Relaxed structures from a DFT study of Fe on Mo's site at the 1/2⟨111⟩ edge dislocation in Mo (Im-3m)

They can include metastable forms and reference structures, such as a clean host or a free molecule. Learned potentials proposed many of the starting structures, and made any amorphous part.

The defect in the dipole's cell (FeMo608), relaxed in PBEsol with the first 429 atoms held:
609
Lattice="39.4671 0 0 0.48 30.9928 -2.5555 0 0 7.6665" pbc="T T T"
Mo 0.737 15.525 -1.279
Mo 19.166 15.548 -1.276
Mo 3.352 15.666 -1.283
Mo 16.553 15.688 -1.271
Mo 5.978 15.79 -1.285
Mo 13.926 15.808 -1.269
Mo 8.623 15.868 -1.281
Mo 11.278 15.875 -1.274
Mo 19.305 20.083 -1.265
Mo 3.249 20.169 -1.292
Mo 16.651 20.191 -1.264
Mo 5.921 20.255 -1.288
Mo 8.605 20.305 -1.281
Mo 11.294 20.31 -1.274
Mo 13.979 20.27 -1.267
Mo 19.516 24.539 -1.283
Mo 3.116 24.606 -1.279
Mo 16.776 24.633 -1.279
Mo 5.853 24.684 -1.278
Mo 8.585 24.732 -1.278
Mo 11.314 24.739 -1.277
Mo 14.043 24.704 -1.277
Mo 39.632 28.833 -1.274
Mo 19.711 28.874 -1.284
Mo 2.982 28.958 -1.275
Mo 16.897 29.002 -1.282
Mo 5.782 29.067 -1.276
Mo 8.563 29.141 -1.276
Mo 14.105 29.103 -1.283
Mo 11.332 29.156 -1.281
Mo 7.921 9.15 -0.061
Mo 0.536 0.027 -0.001
Mo 17.433 0.123 -0.001
Mo 3.369 0.162 -0.002
Mo 6.193 0.287 -0.003
Mo 14.602 0.259 -0.001
Mo 8.998 0.365 -0.001
Mo 11.792 0.355 -0.001
Mo 26 4.092 0.002
Mo 28.751 4.053 -0.001
Mo 31.499 4.063 -0.003
Mo 34.255 4.121 -0.004
Mo 23.237 4.174 0.003
Mo 37.024 4.211 -0.005
Mo 0.342 4.321 -0.009
Mo 20.457 4.281 0.006
Mo 3.151 4.448 -0.015
Mo 17.654 4.41 0.012
Mo 6.005 4.602 -0.018
Mo 14.806 4.567 0.015
Mo 11.882 4.737 0
Mo 8.942 4.756 -0.001
Mo 26.061 8.509 -0.007
Mo 28.769 8.474 -0.003
Mo 31.477 8.481 0.001
Mo 34.185 8.527 0.005
Mo 23.36 8.578 -0.009
Mo 36.887 8.604 0.007
Mo 20.668 8.673 -0.008
Mo 39.581 8.703 0.005
Mo 2.783 8.817 0
Mo 17.996 8.785 -0.003
Mo 15.368 8.926 0.015
Mo 5.402 8.957 -0.021
Mo 10.372 9.237 0.008
Mo 23.472 13.054 -0.015
Mo 20.845 13.179 -0.012
Mo 39.395 13.207 0.009
Mo 2.541 13.349 0.006
Mo 18.233 13.32 -0.008
Mo 5.145 13.5 0.004
Mo 15.631 13.474 -0.004
Mo 7.76 13.626 0.002
Mo 13.021 13.609 -0.001
Mo 10.391 13.67 0
Mo 2.426 17.883 -0.013
Mo 18.353 17.864 0.012
Mo 5.066 17.995 -0.012
Mo 15.719 17.981 0.014
Mo 7.724 18.072 -0.007
Mo 10.396 18.096 0.002
Mo 13.065 18.064 0.01
Mo 2.286 22.367 -0.008
Mo 15.813 22.448 0.007
Mo 18.508 22.36 0.006
Mo 4.986 22.452 -0.007
Mo 7.693 22.509 -0.004
Mo 10.401 22.529 0.001
Mo 13.109 22.507 0.004
Mo 2.124 26.756 0.004
Mo 18.688 26.756 -0.007
Mo 4.898 26.854 0.002
Mo 7.657 26.924 0.001
Mo 10.407 26.95 0
Mo 13.156 26.926 -0.003
Mo 15.914 26.857 -0.004
Mo 24.531 30.783 -0.001
Mo 21.696 30.924 -0.001
Mo 38.594 30.931 -0.001
Mo 12.836 9.119 0.058
Mo 4.847 6.682 1.25
Mo 7.726 6.818 1.226
Mo 30.587 1.847 1.276
Mo 25.041 1.926 1.281
Mo 27.819 1.855 1.279
Mo 33.362 1.905 1.274
Mo 22.242 2.038 1.281
Mo 36.157 2.006 1.274
Mo 38.969 2.127 1.272
Mo 19.421 2.17 1.283
Mo 2.33 2.26 1.269
Mo 16.58 2.319 1.285
Mo 5.179 2.408 1.269
Mo 8.033 2.543 1.271
Mo 13.721 2.477 1.281
Mo 10.875 2.571 1.279
Mo 25.12 6.316 1.276
Mo 27.85 6.268 1.276
Mo 30.578 6.262 1.276
Mo 33.309 6.298 1.277
Mo 22.385 6.396 1.278
Mo 36.044 6.367 1.277
Mo 19.643 6.496 1.283
Mo 38.785 6.46 1.275
Mo 2.066 6.567 1.267
Mo 16.886 6.612 1.296
Mo 14.068 6.742 1.31
Mo 11.056 6.852 1.3
Mo 27.882 10.699 1.27
Mo 30.571 10.69 1.277
Mo 33.258 10.725 1.284
Mo 22.534 10.842 1.262
Mo 25.2 10.752 1.264
Mo 35.934 10.801 1.29
Mo 38.594 10.906 1.29
Mo 1.764 11.03 1.288
Mo 19.887 10.957 1.265
Mo 17.268 11.093 1.27
Mo 4.369 11.178 1.281
Mo 14.681 11.264 1.281
Mo 6.945 11.353 1.271
Mo 12.107 11.42 1.286
Mo 9.524 11.462 1.274
Mo 20.036 15.499 1.276
Mo 1.608 15.573 1.275
Mo 17.425 15.642 1.284
Mo 4.225 15.71 1.271
Mo 6.857 15.822 1.271
Mo 14.804 15.772 1.287
Mo 9.509 15.879 1.276
Mo 12.163 15.86 1.284
Mo 4.138 20.201 1.263
Mo 14.872 20.248 1.29
Mo 17.538 20.157 1.291
Mo 6.814 20.276 1.27
Mo 9.502 20.311 1.276
Mo 12.19 20.302 1.284
Mo 4.029 24.635 1.277
Mo 17.689 24.604 1.276
Mo 6.765 24.704 1.276
Mo 9.495 24.739 1.278
Mo 12.223 24.732 1.278
Mo 14.953 24.684 1.278
Mo 20.653 28.828 1.27
Mo 1.106 28.876 1.282
Mo 3.917 28.997 1.28
Mo 17.833 28.961 1.272
Mo 6.712 29.097 1.28
Mo 12.255 29.145 1.275
Mo 15.033 29.074 1.272
Mo 9.486 29.154 1.278
Mo 37.95 4.246 2.55
Mo 1.275 4.361 2.545
Mo 4.096 4.495 2.539
Mo 6.971 4.659 2.537
Mo 26.964 8.493 2.55
Mo 21.564 8.639 2.547
Mo 24.26 8.552 2.547
Mo 6.254 9.014 2.521
Mo 8.748 9.203 2.507
Mo 21.718 13.135 2.542
Mo 19.102 13.271 2.546
Mo 3.303 17.923 2.542
Mo 5.95 18.025 2.544
Mo 3.185 22.398 2.547
Mo 5.887 22.475 2.549
Mo 19.617 26.718 2.547
Mo 1.48 0.072 2.554
Mo 18.378 0.075 2.554
Mo 4.312 0.206 2.554
Mo 15.544 0.216 2.554
Mo 7.13 0.321 2.553
Mo 12.727 0.331 2.556
Mo 9.93 0.373 2.554
Mo 24.16 4.143 2.558
Mo 26.917 4.074 2.557
Mo 29.666 4.051 2.554
Mo 32.417 4.078 2.552
Mo 35.176 4.148 2.552
Mo 21.386 4.243 2.561
Mo 18.592 4.365 2.566
Mo 15.761 4.51 2.57
Mo 12.871 4.684 2.567
Mo 9.923 4.78 2.555
Mo 29.671 8.472 2.554
Mo 32.38 8.492 2.558
Mo 35.087 8.55 2.561
Mo 37.787 8.635 2.562
Mo 1.008 8.739 2.56
Mo 18.882 8.746 2.551
Mo 3.665 8.86 2.552
Mo 16.235 8.876 2.562
Mo 13.665 9.045 2.599
Mo 11.18 9.222 2.593
Mo 37.646 13.12 2.566
Mo 0.801 13.253 2.564
Mo 3.409 13.399 2.561
Mo 16.498 13.422 2.551
Mo 6.015 13.547 2.559
Mo 13.892 13.569 2.553
Mo 8.635 13.652 2.557
Mo 11.269 13.661 2.556
Mo 19.227 17.82 2.566
Mo 16.6 17.945 2.569
Mo 13.952 18.041 2.567
Mo 8.614 18.086 2.55
Mo 11.287 18.092 2.56
Mo 19.405 22.326 2.561
Mo 16.712 22.421 2.562
Mo 8.596 22.52 2.553
Mo 11.304 22.526 2.557
Mo 14.012 22.491 2.56
Mo 3.05 26.791 2.558
Mo 16.837 26.826 2.55
Mo 5.819 26.882 2.557
Mo 8.574 26.938 2.556
Mo 11.323 26.948 2.554
Mo 14.074 26.907 2.552
Mo 36.706 30.841 2.555
Mo 22.642 30.876 2.555
Mo 39.539 30.976 2.555
Mo 28.742 1.844 3.833
Mo 25.969 1.896 3.836
Mo 31.511 1.86 3.83
Mo 34.292 1.935 3.829
Mo 23.177 1.997 3.836
Mo 37.092 2.045 3.829
Mo 20.364 2.124 3.837
Mo 0.443 2.17 3.827
Mo 3.277 2.308 3.824
Mo 17.53 2.267 3.84
Mo 14.674 2.425 3.839
Mo 6.132 2.458 3.825
Mo 8.98 2.568 3.826
Mo 11.822 2.555 3.837
Mo 26.031 6.296 3.831
Mo 28.759 6.262 3.831
Mo 31.488 6.269 3.831
Mo 34.22 6.318 3.832
Mo 23.297 6.366 3.832
Mo 36.957 6.397 3.832
Mo 0.233 6.494 3.828
Mo 20.558 6.461 3.835
Mo 2.987 6.605 3.816
Mo 17.809 6.572 3.845
Mo 5.788 6.724 3.801
Mo 8.73 6.847 3.791
Mo 26.093 10.73 3.821
Mo 28.778 10.691 3.827
Mo 31.467 10.697 3.834
Mo 34.152 10.747 3.842
Mo 23.421 10.809 3.817
Mo 36.823 10.834 3.845
Mo 20.767 10.916 3.819
Mo 39.476 10.945 3.845
Mo 18.138 11.045 3.824
Mo 2.636 11.076 3.842
Mo 5.231 11.236 3.833
Mo 15.54 11.203 3.832
Mo 7.805 11.399 3.826
Mo 12.967 11.376 3.841
Mo 10.387 11.468 3.835
Mo 20.905 15.451 3.829
Mo 2.48 15.62 3.828
Mo 18.296 15.595 3.837
Mo 15.679 15.732 3.841
Mo 5.101 15.752 3.825
Mo 7.739 15.848 3.828
Mo 13.045 15.837 3.841
Mo 10.394 15.881 3.835
Mo 2.362 20.134 3.819
Mo 18.423 20.121 3.846
Mo 5.028 20.23 3.821
Mo 15.762 20.221 3.846
Mo 7.709 20.293 3.827
Mo 10.398 20.313 3.834
Mo 13.085 20.288 3.841
Mo 2.202 24.575 3.833
Mo 18.602 24.572 3.83
Mo 4.942 24.661 3.832
Mo 7.675 24.72 3.832
Mo 10.405 24.741 3.833
Mo 13.133 24.72 3.833
Mo 15.864 24.66 3.832
Mo 21.598 28.781 3.825
Mo 38.689 28.789 3.839
Mo 2.045 28.918 3.836
Mo 18.771 28.919 3.827
Mo 4.851 29.034 3.835
Mo 15.964 29.04 3.828
Mo 7.638 29.122 3.835
Mo 13.179 29.128 3.829
Mo 10.409 29.159 3.832
Mo 15.018 6.695 3.86
Mo 12.106 6.833 3.881
Mo 19.324 0.027 5.11
Mo 2.425 0.117 5.11
Mo 5.254 0.248 5.109
Mo 16.488 0.17 5.109
Mo 8.065 0.348 5.109
Mo 13.663 0.298 5.111
Mo 10.86 0.369 5.109
Mo 25.081 4.116 5.113
Mo 27.834 4.061 5.111
Mo 30.582 4.054 5.108
Mo 33.335 4.097 5.107
Mo 22.313 4.207 5.115
Mo 36.099 4.179 5.106
Mo 19.526 4.322 5.119
Mo 38.878 4.283 5.103
Mo 2.211 4.403 5.099
Mo 5.047 4.546 5.093
Mo 16.71 4.458 5.126
Mo 13.843 4.626 5.127
Mo 7.948 4.712 5.099
Mo 10.895 4.772 5.108
Mo 25.16 8.528 5.103
Mo 27.866 8.482 5.106
Mo 30.574 8.474 5.11
Mo 33.283 8.508 5.114
Mo 22.462 8.607 5.102
Mo 35.988 8.576 5.117
Mo 19.774 8.708 5.104
Mo 38.685 8.668 5.117
Mo 1.898 8.776 5.114
Mo 17.114 8.829 5.112
Mo 4.54 8.907 5.101
Mo 14.512 8.981 5.139
Mo 7.095 9.082 5.061
Mo 9.574 9.234 5.087
Mo 22.594 13.093 5.096
Mo 19.972 13.224 5.099
Mo 38.521 13.163 5.121
Mo 1.672 13.3 5.119
Mo 4.277 13.45 5.115
Mo 17.365 13.37 5.104
Mo 14.762 13.523 5.107
Mo 6.886 13.59 5.114
Mo 12.146 13.64 5.111
Mo 9.513 13.667 5.112
Mo 1.55 17.84 5.099
Mo 20.099 17.774 5.12
Mo 17.478 17.906 5.124
Mo 4.184 17.96 5.098
Mo 14.837 18.013 5.123
Mo 6.836 18.051 5.101
Mo 9.504 18.094 5.109
Mo 12.177 18.081 5.118
Mo 4.085 22.426 5.103
Mo 17.611 22.392 5.118
Mo 6.79 22.494 5.105
Mo 9.499 22.527 5.11
Mo 12.207 22.519 5.113
Mo 14.913 22.471 5.117
Mo 1.196 26.72 5.116
Mo 20.548 26.677 5.101
Mo 3.974 26.824 5.113
Mo 17.761 26.792 5.105
Mo 6.739 26.905 5.112
Mo 9.491 26.947 5.111
Mo 12.239 26.94 5.108
Mo 14.993 26.884 5.107
Mo 23.587 30.829 5.11
Mo 37.65 30.886 5.111
Mo 20.75 30.972 5.11
Mo 12.011 9.179 5.168
Mo 6.746 6.771 6.35
Mo 29.665 1.842 6.388
Mo 26.895 1.872 6.391
Mo 32.435 1.88 6.385
Mo 24.11 1.959 6.391
Mo 35.223 1.969 6.385
Mo 21.304 2.08 6.392
Mo 38.03 2.085 6.383
Mo 1.385 2.214 6.382
Mo 18.477 2.218 6.394
Mo 4.227 2.357 6.38
Mo 15.628 2.372 6.396
Mo 7.084 2.505 6.384
Mo 12.77 2.521 6.391
Mo 9.927 2.575 6.386
Mo 24.209 6.34 6.387
Mo 26.94 6.28 6.386
Mo 29.668 6.26 6.387
Mo 32.398 6.281 6.387
Mo 35.132 6.341 6.387
Mo 21.472 6.427 6.389
Mo 37.871 6.428 6.387
Mo 1.149 6.53 6.381
Mo 18.727 6.533 6.397
Mo 3.913 6.644 6.367
Mo 15.956 6.653 6.412
Mo 13.098 6.794 6.433
Mo 9.837 6.851 6.375
Mo 26.987 10.712 6.378
Mo 29.674 10.688 6.385
Mo 32.363 10.709 6.392
Mo 24.31 10.779 6.374
Mo 35.044 10.772 6.399
Mo 21.649 10.878 6.373
Mo 37.71 10.868 6.401
Mo 0.888 10.987 6.401
Mo 19.011 11 6.377
Mo 3.505 11.125 6.396
Mo 16.403 11.146 6.383
Mo 6.089 11.297 6.385
Mo 13.826 11.325 6.396
Mo 8.665 11.438 6.381
Mo 11.248 11.452 6.396
Mo 29.702 19.547 -1.283
Mo 27.132 19.65 -1.298
Mo 32.264 19.609 -1.283
Mo 24.554 19.816 -1.28
Mo 34.836 19.773 -1.279
Mo 37.433 19.929 -1.285
Mo 21.945 19.958 -1.272
Mo 0.593 20.06 -1.292
Mo 31.239 24.04 -1.29
Mo 27.908 24.178 -1.335
Mo 25.046 24.308 -1.31
Mo 22.264 24.425 -1.293
Mo 37.076 24.398 -1.261
Mo 39.837 24.508 -1.274
Mo 28.253 28.439 -1.284
Mo 31.083 28.415 -1.275
Mo 33.925 28.526 -1.273
Mo 25.396 28.581 -1.285
Mo 22.542 28.734 -1.287
Mo 36.788 28.69 -1.272
Mo 34.268 24.273 -1.238
Mo 28.946 21.79 -0.122
Mo 28.784 12.911 -0.007
Mo 31.458 12.918 0.004
Mo 26.12 12.964 -0.013
Mo 34.122 12.976 0.01
Mo 36.768 13.08 0.012
Mo 28.805 17.341 0.001
Mo 26.19 17.45 -0.001
Mo 31.438 17.351 -0.002
Mo 34.057 17.458 -0.007
Mo 23.583 17.588 0.002
Mo 36.662 17.605 -0.006
Mo 20.975 17.732 0.008
Mo 39.271 17.751 -0.01
Mo 26.452 21.978 -0.05
Mo 33.817 21.979 0.04
Mo 23.858 22.13 -0.012
Mo 36.402 22.143 0.006
Mo 21.199 22.252 0.001
Mo 39.061 22.266 -0.005
Mo 30.134 26.188 -0.006
Mo 27.187 26.329 -0.011
Mo 33.053 26.301 0.006
Mo 24.305 26.496 -0.02
Mo 35.965 26.502 0.016
Mo 21.481 26.635 -0.012
Mo 38.794 26.641 0.009
Mo 30.144 30.621 -0.001
Mo 27.349 30.669 -0.002
Mo 32.938 30.671 0.001
Mo 35.756 30.791 0
Mo 31.347 21.777 0.052
Mo 28.962 24.118 1.233
Mo 25.994 24.267 1.243
Mo 30.564 15.12 1.277
Mo 25.271 15.237 1.269
Mo 27.91 15.15 1.27
Mo 33.214 15.182 1.285
Mo 35.847 15.292 1.283
Mo 22.65 15.363 1.272
Mo 38.463 15.43 1.279
Mo 30.558 19.533 1.279
Mo 27.988 19.605 1.263
Mo 33.13 19.648 1.288
Mo 25.413 19.754 1.27
Mo 35.703 19.823 1.277
Mo 22.818 19.913 1.283
Mo 20.19 20.044 1.288
Mo 38.307 19.974 1.267
Mo 1.476 20.098 1.264
Mo 32.306 24.146 1.326
Mo 35.21 24.317 1.306
Mo 23.186 24.386 1.256
Mo 38 24.435 1.29
Mo 1.286 24.543 1.279
Mo 20.431 24.501 1.27
Mo 29.2 28.418 1.273
Mo 32.026 28.439 1.282
Mo 26.354 28.525 1.274
Mo 34.878 28.579 1.281
Mo 23.491 28.684 1.268
Mo 37.738 28.74 1.284
Mo 27.006 12.94 2.544
Mo 24.354 13.024 2.541
Mo 37.532 17.654 2.549
Mo 0.676 17.797 2.544
Mo 29.739 21.774 2.532
Mo 27.279 21.903 2.492
Mo 24.73 22.084 2.539
Mo 25.257 26.443 2.537
Mo 22.417 26.59 2.54
Mo 29.675 12.908 2.552
Mo 32.348 12.93 2.562
Mo 35.006 13.008 2.566
Mo 29.685 17.34 2.556
Mo 27.062 17.411 2.558
Mo 32.319 17.367 2.551
Mo 24.453 17.541 2.558
Mo 34.928 17.504 2.552
Mo 21.846 17.685 2.562
Mo 34.664 22.041 2.586
Mo 22.088 22.216 2.555
Mo 37.284 22.187 2.558
Mo 0.488 22.301 2.55
Mo 31.105 26.2 2.562
Mo 28.189 26.253 2.553
Mo 34.044 26.383 2.567
Mo 36.913 26.552 2.57
Mo 39.729 26.681 2.562
Mo 28.284 30.643 2.554
Mo 31.075 30.627 2.554
Mo 25.473 30.742 2.554
Mo 33.875 30.707 2.556
Mo 32.152 21.833 2.675
Mo 28.793 15.132 3.827
Mo 31.448 15.134 3.835
Mo 26.148 15.202 3.823
Mo 34.096 15.211 3.841
Mo 23.522 15.319 3.826
Mo 36.72 15.338 3.838
Mo 39.335 15.478 3.833
Mo 28.851 19.575 3.837
Mo 31.413 19.572 3.838
Mo 26.279 19.709 3.829
Mo 33.983 19.706 3.847
Mo 23.689 19.867 3.835
Mo 36.565 19.881 3.828
Mo 21.07 20.002 3.843
Mo 39.183 20.018 3.822
Mo 26.955 24.222 3.778
Mo 24.115 24.348 3.808
Mo 21.347 24.463 3.824
Mo 38.92 24.473 3.841
Mo 30.143 28.408 3.832
Mo 27.303 28.48 3.827
Mo 32.974 28.476 3.838
Mo 24.442 28.633 3.824
Mo 35.835 28.637 3.839
Mo 30.109 24.036 3.881
Mo 33.313 24.213 3.883
Mo 36.149 24.357 3.857
Mo 28.201 21.893 5.034
Mo 27.895 12.924 5.102
Mo 30.567 12.909 5.111
Mo 25.235 12.991 5.097
Mo 33.235 12.952 5.12
Mo 35.889 13.041 5.122
Mo 30.562 17.339 5.109
Mo 27.934 17.373 5.112
Mo 33.186 17.411 5.107
Mo 25.32 17.494 5.112
Mo 22.715 17.638 5.115
Mo 35.796 17.553 5.107
Mo 38.4 17.704 5.103
Fe 30.554 21.571 5.121
Mo 25.624 22.039 5.08
Mo 35.512 22.096 5.127
Mo 22.985 22.175 5.107
Mo 38.163 22.228 5.109
Mo 1.386 22.335 5.104
Mo 20.304 22.289 5.114
Mo 29.16 26.208 5.111
Mo 32.084 26.242 5.117
Mo 26.218 26.388 5.089
Mo 35.007 26.445 5.127
Mo 23.359 26.544 5.094
Mo 37.856 26.598 5.122
Mo 29.215 30.626 5.109
Mo 32.005 30.644 5.111
Mo 26.413 30.702 5.109
Mo 34.814 30.746 5.111
Mo 32.91 21.949 5.178
Mo 29.679 15.123 6.386
Mo 27.027 15.171 6.379
Mo 32.333 15.154 6.393
Mo 24.396 15.277 6.38
Mo 34.972 15.25 6.397
Mo 21.779 15.408 6.384
Mo 37.592 15.384 6.392
